Relaxed structures from a DFT study of anatase TiO2 with 2 Al for Ti and 1 O vacancy in 12 formula units; one quasi-random cell, stress-free

They can include metastable forms, forms that only their symmetry keeps from distorting, and reference structures, such as a clean host or a free molecule. Many lattices were held, and may come from another functional. Learned potentials proposed many of the starting structures, and made any amorphous part.

A crystal, started in the anatase structure (2 Al, 23 O and 10 Ti atoms), loosely relaxed in PBEsol with the lattice free:
35
Lattice="7.4176 0.0156 -0.002 1.8649 5.6876 4.7728 1.8413 -5.7589 4.8678" pbc="T T T"
O 7.359 0.03 1.733
O 3.804 0.002 1.904
Ti 3.727 1.894 2.338
Ti 3.724 -1.881 2.364
Ti 7.411 -1.672 2.435
Ti 7.42 1.943 2.385
O 1.87 1.77 2.779
O 5.574 1.943 2.754
O 5.551 -1.859 2.863
O 1.882 -1.667 2.881
O 3.726 1.755 4.312
O 7.43 1.795 4.297
O 3.713 -1.912 4.416
O 7.428 -1.935 4.412
Al 1.874 1.631 4.633
Ti 1.851 -5.425 4.682
Ti 1.875 -1.77 4.838
Ti 5.547 1.867 4.789
Ti 5.555 -1.971 4.858
O 9.278 -3.709 5.136
O 5.551 -3.866 5.209
O 5.604 -0.039 5.231
O 5.54 3.769 5.162
O 9.252 0.046 5.458
O 9.319 2.922 5.866
O 9.329 -2.002 6.832
O 5.52 -1.946 6.816
O 5.565 1.913 6.765
Ti 5.597 -0.012 7.142
Al 9.274 -0.28 7.29
O 3.656 0.145 7.53
O 7.464 0.045 7.597
O 5.536 -0.155 9.157
O 9.306 -0.219 9.163
Ti 7.433 -0.093 9.598

A crystal, started in the anatase structure (Al2Ti10O23), loosely relaxed in PBEsol with the lattice free:
{"group": "P-1", "cell": {"a": 7.424, "b": 7.66, "c": 7.749, "alpha": 96.3, "beta": 103.7, "gamma": 104.23}, "sites": [["Al", "2i", 0.4376, 0.9633, 0.7913], ["O", "1h", 0.5, 0.5, 0.5], ["O", "2i", 0.0349, 0.5026, 0.663], ["O", "2i", 0.0369, 0.8271, 0.3308], ["O", "2i", 0.0471, 0.1716, 0.9989], ["O", "2i", 0.1598, 0.2343, 0.4128], ["O", "2i", 0.171, 0.5718, 0.0904], ["O", "2i", 0.1723, 0.9233, 0.7573], ["O", "2i", 0.3304, 0.0693, 0.2461], ["O", "2i", 0.3379, 0.7716, 0.5882], ["O", "2i", 0.3381, 0.4345, 0.891], ["O", "2i", 0.4617, 0.8384, 0.9865], ["O", "2i", 0.4655, 0.1805, 0.6842], ["Ti", "2i", 0.0542, 0.0367, 0.1993], ["Ti", "2i", 0.0563, 0.3747, 0.8625], ["Ti", "2i", 0.0667, 0.7133, 0.546], ["Ti", "2i", 0.4294, 0.2527, 0.4637], ["Ti", "2i", 0.4333, 0.6454, 0.0884]]}

A crystal, started in the anatase structure (2 Al, 23 O and 10 Ti atoms), relaxed in PBEsol with the lattice free:
35
Lattice="7.4165 -0.0154 0.0008 1.843 5.7647 4.8346 1.8662 -5.7226 4.7748" pbc="T T T"
O 7.386 -1.024 1.104
O 3.771 0.006 2.005
Ti 3.728 -1.87 2.372
Ti 3.683 1.886 2.436
Ti 7.403 -2.171 2.485
Ti 7.418 2.26 2.608
O 1.861 -1.89 2.903
O 5.552 -1.927 2.882
O 1.811 1.696 2.876
O 5.581 1.865 2.888
O 3.707 -1.907 4.435
O 3.642 2.01 4.449
O 7.413 -2.027 4.453
O 7.472 2.101 4.526
Ti 1.858 -5.436 4.626
Ti 5.588 -5.672 4.749
Ti 9.286 -1.862 4.849
Al 1.844 1.635 4.751
Ti 5.539 -1.891 4.891
Ti 5.512 1.985 4.89
O 5.593 0.039 5.211
O 5.534 3.915 5.243
O 5.503 -3.797 5.266
O 9.222 -0.08 5.275
O 9.309 -3.797 5.457
O 9.279 1.951 6.608
O 5.53 -1.899 6.835
O 5.547 1.988 6.797
O 9.323 -1.765 6.966
Ti 5.597 0.035 7.16
Al 9.258 0.11 7.184
O 3.697 0.129 7.551
O 7.424 0.059 7.567
O 5.575 0.143 9.139
O 9.248 0.257 9.089

A crystal, started in the anatase structure (2 Al, 23 O and 10 Ti atoms), relaxed in r2SCAN+rVV10 with the lattice free:
35
Lattice="7.4182 -0.0165 0.002 1.8433 5.7551 4.8231 1.8682 -5.7186 4.7695" pbc="T T T"
O 7.38 -1.046 1.081
O 3.781 0.006 2.004
Ti 3.728 -1.865 2.373
Ti 3.679 1.883 2.439
Ti 7.406 -2.173 2.479
Ti 7.426 2.254 2.609
O 1.86 -1.88 2.894
O 5.557 -1.927 2.878
O 1.809 1.674 2.876
O 5.586 1.86 2.883
O 3.707 -1.899 4.432
O 3.635 2.007 4.449
O 7.416 -2.037 4.455
O 7.483 2.106 4.527
Ti 1.856 -5.437 4.615
Ti 5.594 -5.668 4.738
Al 1.844 1.632 4.749
Ti 9.287 -1.858 4.847
Ti 5.541 -1.895 4.882
Ti 5.514 1.978 4.882
O 5.601 0.036 5.199
O 5.536 3.907 5.228
O 5.497 -3.796 5.259
O 9.219 -0.077 5.266
O 9.317 -3.8 5.451
O 9.282 1.937 6.601
O 5.526 -1.902 6.831
O 5.549 1.983 6.79
O 9.333 -1.764 6.958
Ti 5.602 0.032 7.153
Al 9.262 0.105 7.169
O 3.694 0.129 7.528
O 7.433 0.051 7.544
O 5.578 0.134 9.122
O 9.25 0.26 9.067

A crystal, started in the anatase structure (2 Al, 23 O and 10 Ti atoms), relaxed in LDA with the lattice free:
35
Lattice="7.3602 -0.0157 0.0017 1.8293 5.7112 4.7921 1.8529 -5.6738 4.7378" pbc="T T T"
O 7.33 -1.044 1.068
O 3.745 0.007 1.989
Ti 3.697 -1.852 2.359
Ti 3.654 1.873 2.418
Ti 7.349 -2.152 2.469
Ti 7.362 2.232 2.587
O 1.844 -1.858 2.877
O 5.515 -1.893 2.86
O 1.796 1.673 2.851
O 5.538 1.842 2.864
O 7.358 -2.025 4.426
O 3.678 -1.904 4.396
O 3.613 1.998 4.416
O 7.414 2.084 4.496
Ti 1.845 -5.395 4.583
Ti 5.546 -5.624 4.714
Al 1.83 1.628 4.716
Ti 5.499 -1.876 4.85
Ti 9.215 -1.852 4.817
Ti 5.472 1.968 4.849
O 5.457 -3.765 5.222
O 9.152 -0.08 5.229
O 5.55 0.037 5.164
O 5.491 3.877 5.195
O 9.241 -3.769 5.418
O 9.208 1.925 6.563
O 5.508 1.969 6.748
O 5.489 -1.885 6.785
O 9.254 -1.751 6.908
Ti 5.557 0.033 7.101
Al 9.189 0.105 7.124
O 3.669 0.122 7.48
O 7.372 0.05 7.502
O 9.179 0.258 9.016
O 5.535 0.143 9.063
